Relaxed structures from a DFT study of the aqueous cleavage of the Si-N bond of Si(NHSiH3)2F-NHSiH3 (a cluster model of silicon nitride) by water (helped by ethylenediamine); 3 further explicit waters

They can include metastable forms and fragments. Learned potentials proposed many of the starting structures.

The reactants' complex (2 C, 1 F, 28 H, 5 N, 4 O and 4 Si atoms, singlet), relaxed in B3LYP-D4 in a continuum of water:
44
pbc="F F F"
F -0.18 -2.877 2.675
Si -0.638 -1.721 1.609
N 0.009 -2.029 0.071
Si -0.59 -3.17 -1.087
N -0.057 -0.223 2.206
Si -0.237 0.368 3.832
N -2.337 -1.898 1.607
Si -3.556 -1.04 0.721
O -1.296 2.043 0.647
N 1.757 -0.373 -3.144
C 1.374 1.031 -3.357
C 0.678 1.625 -2.134
N -0.57 0.967 -1.73
O 2.412 1.189 1.226
O 2.693 -0.946 -0.596
O 0.972 3.501 0.953
H 0.956 -1.664 -0.127
H -0.863 -4.498 -0.478
H -1.855 -2.709 -1.716
H 0.44 -3.322 -2.143
H 0.798 0.133 1.75
H -1.484 -0.208 4.389
H 0.901 -0.013 4.709
H -0.329 1.849 3.822
H -2.697 -2.538 2.318
H -2.928 -0.441 -0.476
H -4.186 0.045 1.519
H -4.629 -1.981 0.311
H -1.035 1.303 1.229
H -1.108 1.672 -0.278
H 2.396 -0.678 -3.88
H 0.939 -0.981 -3.223
H 0.723 1.152 -4.245
H 2.291 1.612 -3.548
H 1.364 1.598 -1.274
H 0.459 2.686 -2.337
H -0.404 -0.001 -1.448
H -1.242 0.945 -2.501
H 3.073 1.286 1.927
H 1.968 2.072 1.151
H 2.397 -0.691 -1.52
H 2.623 -0.132 -0.056
H 0.904 4.015 1.771
H 0.093 3.042 0.86

The products' complex (2 C, 1 F, 28 H, 5 N, 4 O and 4 Si atoms, singlet), relaxed in B3LYP-D4 in a continuum of water:
44
pbc="F F F"
F -0.4 0.059 -2.665
Si -1.13 -0.237 -1.217
N -1.47 1.275 -0.47
Si -2.842 2.297 -0.725
N -2.629 -0.892 -1.761
Si -3.204 -1.151 -3.371
N -1.365 -1.101 2.424
Si -2.131 0.392 2.876
O 3.965 -1.635 -0.758
N 1.943 -0.312 1.097
C 2.14 1.158 1.019
C 2.386 1.642 -0.403
N 3.651 1.134 -0.95
O -0.185 -1.151 -0.334
O 1.128 -1.272 3.68
O 1.529 -2.774 -1.535
H -0.75 1.656 0.144
H -4.118 1.654 -0.318
H -2.996 2.689 -2.152
H -2.65 3.526 0.086
H -3.264 -1.203 -1.025
H -4.595 -1.66 -3.281
H -3.2 0.104 -4.168
H -2.387 -2.142 -4.123
H -1.895 -1.949 2.63
H -3.373 0.728 2.132
H -2.485 0.286 4.315
H -1.156 1.492 2.689
H 3.136 -2.033 -1.112
H 3.877 -0.654 -0.921
H 1.78 -0.618 2.078
H 2.758 -0.828 0.732
H 1.232 1.631 1.419
H 2.982 1.427 1.673
H 2.345 2.746 -0.384
H 1.568 1.305 -1.057
H 4.442 1.553 -0.454
H 3.746 1.423 -1.926
H -1.006 -1.161 1.458
H 1.096 -0.62 0.527
H 1.147 -0.633 4.408
H 0.194 -1.234 3.325
H 1.343 -2.744 -2.485
H 0.843 -2.17 -1.115

An intermediate (2 C, 1 F, 28 H, 5 N, 4 O and 4 Si atoms, singlet), relaxed in B3LYP-D4 in a continuum of water:
44
pbc="F F F"
F 1.285 1.773 0.571
Si -0.236 1.159 1.361
N 0.43 -0.474 1.248
Si 0.036 -1.738 2.364
N 0.176 2.15 2.738
Si 1.61 3.069 2.97
N -1.093 1.855 0.002
Si -0.573 3.152 -0.999
O -1.702 0.462 2.082
N 1.84 -2.422 -1.348
C 0.737 -2.972 -2.15
C -0.621 -2.756 -1.501
N -0.908 -1.325 -1.223
O -3.273 -0.882 0.326
O 0.054 0.22 -3.469
O 2.112 0.327 -1.678
H 1.399 -0.509 0.937
H -0.012 -1.318 3.789
H 1.113 -2.762 2.242
H -1.244 -2.415 2.041
H -0.441 2.09 3.546
H 2.866 2.27 2.915
H 1.774 4.201 2.021
H 1.534 3.657 4.338
H -2.096 1.68 -0.015
H 0.46 2.792 -2.003
H -1.764 3.627 -1.758
H -0.042 4.319 -0.243
H -2.271 1.094 2.543
H -0.303 -0.964 -0.448
H 2.73 -2.681 -1.778
H 1.848 -2.844 -0.417
H 0.837 -4.058 -2.322
H 0.756 -2.486 -3.138
H -1.409 -3.137 -2.165
H -0.692 -3.295 -0.545
H -0.755 -0.729 -2.06
H -1.88 -1.193 -0.873
H -2.738 -0.379 0.999
H -3.915 -0.24 -0.012
H -0.291 1.101 -3.676
H 0.836 0.382 -2.88
H 1.997 -0.639 -1.439
H 1.831 0.838 -0.893

An intermediate (2 C, 1 F, 28 H, 5 N, 4 O and 4 Si atoms, singlet), relaxed in B3LYP-D4 in a continuum of water:
44
pbc="F F F"
F 1.862 -0.543 -0.714
Si 0.312 -1.226 -0.347
N 0.571 -2.46 -1.539
Si 1.904 -2.547 -2.628
N 0.786 -1.429 1.31
Si 2.392 -1.272 1.922
N -1.506 -2.032 0.096
Si -2.848 -1.934 -1.091
O -2.346 1.586 0.713
N 0.656 2.531 -0.78
C 1.498 2.843 0.387
C 0.852 2.453 1.71
N -0.431 3.143 1.929
O -0.98 0.388 -3.54
O -2.566 -0.529 2.402
O -0.509 0.153 -0.813
H -0.109 -3.209 -1.647
H 3.219 -2.763 -1.969
H 1.658 -3.715 -3.518
H 2.035 -1.345 -3.495
H 0.107 -1.776 1.984
H 3.375 -2.14 1.222
H 2.927 0.113 1.887
H 2.352 -1.697 3.348
H -1.351 -3.01 0.368
H -3.349 -0.549 -1.109
H -3.918 -2.858 -0.648
H -2.342 -2.35 -2.414
H -1.796 1.044 0.104
H -1.69 2.236 1.108
H -0.15 3.159 -0.813
H 0.033 1.031 -0.815
H 1.764 3.917 0.416
H 2.439 2.281 0.289
H 0.663 1.369 1.727
H 1.582 2.668 2.511
H -0.73 3.015 2.898
H -0.319 4.153 1.803
H 1.179 2.703 -1.64
H -0.83 0.268 -2.573
H -1.874 -0.442 3.075
H -2.509 0.308 1.869
H -1.832 -1.566 0.967
H -0.179 0.032 -3.951

An intermediate (2 C, 1 F, 28 H, 5 N, 4 O and 4 Si atoms, singlet), relaxed in B3LYP-D4 in a continuum of water:
44
pbc="F F F"
F -1.122 -0.15 2.855
Si -0.458 -0.607 1.298
N 0.866 -1.434 2.112
Si 0.825 -1.903 3.782
N -0.265 1.076 0.907
Si -0.566 2.417 1.943
N -1.917 -1.476 0.935
Si -3.356 -1.504 1.879
O 3.025 0.445 1.918
N -1.439 -0.812 -2.317
C -0.871 -0.531 -3.651
C 0.296 0.448 -3.562
N -0.021 1.769 -3.003
O 2.615 0.059 -0.803
O 0.251 -1.115 -0.371
O 2.334 2.575 -1.938
H 1.383 -2.085 1.52
H -0.4 -2.642 4.185
H 1.984 -2.81 4.004
H 0.98 -0.739 4.688
H 0.161 1.307 0.013
H -0.176 3.643 1.193
H -1.994 2.569 2.328
H 0.225 2.4 3.203
H -1.941 -2.049 0.095
H -3.935 -0.154 2.11
H -3.206 -2.148 3.211
H -4.36 -2.298 1.118
H 2.273 -0.182 2.074
H 3.801 0.003 2.294
H -2.046 -1.634 -2.36
H -2.043 -0.044 -2.014
H -1.645 -0.144 -4.338
H -0.501 -1.479 -4.069
H 1.092 -0.003 -2.949
H 0.714 0.595 -4.57
H -0.547 1.687 -2.131
H -0.605 2.307 -3.646
H 2.542 0.954 -1.217
H 2.884 0.235 0.129
H -0.414 -0.991 -1.203
H 1.127 -0.681 -0.598
H 1.463 2.392 -2.418
H 2.985 2.735 -2.637

An intermediate (2 C, 1 F, 28 H, 5 N, 4 O and 4 Si atoms, singlet), relaxed in B3LYP-D4 in a continuum of water:
44
pbc="F F F"
F 0.52 2.661 -0.716
Si 0.727 0.96 -0.411
N 0.967 -0.997 -0.064
Si 2.569 -1.753 0.109
N 1.505 1.345 1.092
Si 1.804 2.932 1.697
N 1.561 0.815 -1.928
Si 1.872 2.092 -3.043
O -0.293 -2.139 -2.513
N -0.371 -1.319 2.443
C -1.544 -2.203 2.441
C -2.688 -1.648 1.604
N -2.31 -1.45 0.195
O -0.939 0.752 -0.415
O -1.787 0.176 -2.968
O -2.286 2.471 1.244
H 0.422 -1.176 0.831
H 3.246 -1.145 1.274
H 3.348 -1.53 -1.127
H 2.389 -3.206 0.334
H 1.776 0.596 1.724
H 2.5 2.769 3.003
H 0.571 3.726 1.954
H 2.683 3.75 0.822
H 1.845 -0.106 -2.252
H 2.613 1.491 -4.188
H 0.646 2.725 -3.6
H 2.719 3.178 -2.486
H -0.926 -2.858 -2.373
H -0.847 -1.358 -2.751
H 0.337 -1.681 3.084
H -0.626 -0.393 2.793
H -1.235 -3.181 2.034
H -1.934 -2.388 3.459
H -3.546 -2.335 1.707
H -3.005 -0.673 2.013
H -1.929 -2.317 -0.193
H -1.371 -0.133 -0.134
H -3.144 -1.242 -0.357
H 0.454 -1.483 -0.823
H -1.504 0.54 -2.094
H -1.382 0.76 -3.627
H -1.621 3.092 1.576
H -1.785 1.881 0.629
